Relaxed point defects in Nb3Si (P42/n)

Each is one defect in a periodic cell, named by the atoms that it adds and removes. Nearby atoms may have rearranged, and its site needn't be the most stable one. Unless it was free, the lattice is the bulk crystal's, which may come from another functional.

Al in place of one Si atom (AlNb48Si15), relaxed in r2SCAN:
64
Lattice="0 0 10.4122 0 -10.2266 -5.2061 10.2266 0 5.2061" pbc="T T T"
Nb 2.785 -9.174 -2.734
Al 0.486 -7.93 -2.448
Nb 5.488 -9.608 -1.218
Si 2.845 -9.768 -0.159
Si 2.267 -5.569 -0.166
Nb 4.056 -7.5 0.125
Nb 1.071 -7.828 0.167
Nb 3.421 -3.549 1.129
Nb 1.688 -1.552 1.129
Nb 0.377 -4.492 1.226
Nb 9.597 -9.867 1.376
Nb 5.729 -5.482 1.38
Nb 6.682 -8.537 1.482
Nb 8.632 -6.794 1.469
Si 5.563 -2.847 2.448
Nb 2.728 -9.16 2.481
Nb 2.394 -6.178 2.478
Nb 7.825 -4.042 2.732
Si 0.449 -7.96 2.762
Si 4.665 -7.378 2.763
Nb 1.565 -3.423 3.728
Nb 3.555 -1.693 3.733
Nb 4.505 -4.744 3.83
Nb 0.62 -0.385 3.834
Nb 5.487 -9.611 3.983
Nb 9.855 -5.684 3.995
Nb 8.522 -8.658 4.096
Nb 6.811 -6.676 4.086
Si 2.856 -9.777 5.042
Si 2.266 -5.565 5.043
Nb 6.178 -2.719 5.084
Nb 9.161 -2.381 5.085
Nb 1.081 -7.852 5.29
Nb 4.051 -7.502 5.332
Si 7.954 -4.651 5.369
Si 7.377 -0.453 5.364
Nb 3.423 -3.547 6.33
Nb 1.69 -1.567 6.327
Nb 0.369 -4.522 6.443
Nb 4.742 -0.615 6.433
Nb 9.613 -9.857 6.587
Nb 5.738 -5.479 6.588
Nb 6.68 -8.541 6.687
Nb 8.664 -6.797 6.686
Nb 2.453 -6.139 7.672
Si 5.569 -2.846 7.651
Si 9.773 -2.267 7.653
Nb 7.839 -4.043 7.937
Nb 7.501 -1.066 7.934
Si 4.683 -7.374 7.973
Nb 1.578 -3.413 8.942
Nb 3.552 -1.692 8.93
Nb 4.508 -4.736 9.039
Nb 0.62 -0.376 9.027
Nb 9.855 -5.725 9.188
Nb 8.54 -8.667 9.287
Nb 6.815 -6.672 9.294
Nb 6.177 -2.725 10.292
Nb 9.163 -2.385 10.29
Si 7.962 -4.649 10.572
Si 7.381 -0.456 10.571
Nb 4.745 -0.622 11.635
Si 9.777 -2.279 12.86
Nb 7.504 -1.068 13.137

One Nb vacancy (Nb47Si16), relaxed in r2SCAN:
63
Lattice="0 0 10.4122 0 -10.2266 -5.2061 10.2266 0 5.2061" pbc="T T T"
Nb 2.759 -9.155 -2.723
Si 0.466 -7.984 -2.422
Nb 5.489 -9.594 -1.214
Si 2.86 -9.772 -0.166
Si 2.252 -5.572 -0.182
Nb 4.058 -7.488 0.129
Nb 1.067 -7.86 0.153
Nb 3.425 -3.563 1.112
Nb 1.703 -1.576 1.12
Nb 0.372 -4.492 1.218
Nb 9.669 -9.84 1.324
Nb 5.747 -5.488 1.384
Nb 6.69 -8.505 1.496
Nb 8.717 -6.787 1.477
Si 5.563 -2.851 2.441
Nb 2.777 -9.189 2.459
Nb 2.372 -6.169 2.461
Nb 7.835 -4.046 2.724
Si 4.646 -7.366 2.779
Si 0.544 -7.991 2.888
Nb 1.555 -3.441 3.743
Nb 3.55 -1.685 3.716
Nb 4.471 -4.731 3.828
Nb 0.624 -0.366 3.813
Nb 5.486 -9.596 3.996
Nb 9.871 -5.731 3.966
Nb 8.548 -8.671 4.094
Nb 6.807 -6.681 4.078
Si 2.782 -9.74 5.07
Si 2.188 -5.651 5.053
Nb 6.184 -2.721 5.079
Nb 9.156 -2.396 5.084
Nb 4.018 -7.501 5.362
Si 7.975 -4.675 5.363
Si 7.389 -0.433 5.379
Nb 3.417 -3.561 6.299
Nb 1.68 -1.538 6.333
Nb 0.367 -4.427 6.426
Nb 4.752 -0.62 6.43
Nb 9.612 -9.828 6.599
Nb 5.741 -5.503 6.571
Nb 6.676 -8.516 6.689
Nb 8.731 -6.805 6.705
Si 5.564 -2.858 7.641
Si 9.774 -2.248 7.638
Nb 2.35 -6.201 7.666
Nb 7.845 -4.04 7.929
Nb 7.498 -1.057 7.941
Si 4.654 -7.36 7.976
Nb 1.573 -3.409 8.919
Nb 3.566 -1.679 8.942
Nb 4.494 -4.75 9.021
Nb 0.616 -0.385 9.037
Nb 9.892 -5.744 9.19
Nb 8.548 -8.649 9.298
Nb 6.814 -6.684 9.287
Nb 6.176 -2.723 10.282
Nb 9.158 -2.364 10.27
Si 7.978 -4.653 10.557
Si 7.373 -0.444 10.585
Nb 4.735 -0.626 11.623
Si 9.754 -2.246 12.859
Nb 7.484 -1.051 13.153

One Si vacancy (Nb48Si15), relaxed in r2SCAN:
63
Lattice="0 0 10.4122 0 -10.2266 -5.2061 10.2266 0 5.2061" pbc="T T T"
Nb 2.547 -9.073 -2.664
Nb 5.486 -9.615 -1.229
Si 2.835 -9.766 -0.151
Si 2.251 -5.588 -0.185
Nb 1.036 -7.859 0.127
Nb 4.043 -7.491 0.121
Nb 3.424 -3.548 1.112
Nb 0.372 -4.506 1.201
Nb 1.687 -1.549 1.159
Nb 9.634 -9.816 1.445
Nb 5.736 -5.479 1.381
Nb 6.69 -8.526 1.474
Nb 8.717 -6.811 1.498
Si 5.568 -2.834 2.442
Nb 2.725 -9.162 2.485
Nb 2.384 -6.174 2.471
Nb 7.846 -4.05 2.726
Si 0.463 -7.959 2.78
Si 4.669 -7.376 2.762
Nb 1.584 -3.428 3.718
Nb 3.547 -1.663 3.712
Nb 4.507 -4.739 3.825
Nb 9.873 -5.753 3.943
Nb 0.607 -0.436 3.865
Nb 5.49 -9.607 3.987
Nb 8.667 -8.637 4.005
Nb 6.841 -6.717 4.074
Si 2.266 -5.562 5.04
Si 2.83 -9.762 5.077
Nb 6.186 -2.716 5.085
Nb 9.166 -2.394 5.089
Nb 4.043 -7.497 5.332
Si 7.971 -4.674 5.344
Nb 1.056 -7.821 5.364
Si 7.409 -0.442 5.364
Nb 3.424 -3.557 6.335
Nb 1.695 -1.566 6.344
Nb 0.369 -4.497 6.429
Nb 4.745 -0.61 6.428
Nb 9.63 -9.853 6.603
Nb 5.733 -5.502 6.581
Nb 6.706 -8.515 6.679
Nb 8.683 -6.802 6.677
Nb 2.385 -6.212 7.656
Si 5.565 -2.841 7.658
Si 9.768 -2.299 7.653
Nb 7.829 -4.061 7.923
Nb 7.517 -1.06 7.925
Si 4.652 -7.415 7.962
Nb 1.573 -3.419 8.928
Nb 3.55 -1.677 8.948
Nb 4.489 -4.753 9.023
Nb 0.603 -0.364 9.059
Nb 9.872 -5.717 9.185
Nb 8.545 -8.649 9.311
Nb 6.801 -6.676 9.287
Nb 6.195 -2.713 10.293
Nb 9.156 -2.391 10.288
Si 7.415 -0.415 10.545
Si 7.971 -4.674 10.576
Nb 4.74 -0.567 11.663
Si 9.776 -2.263 12.863
Nb 7.508 -1.054 13.122
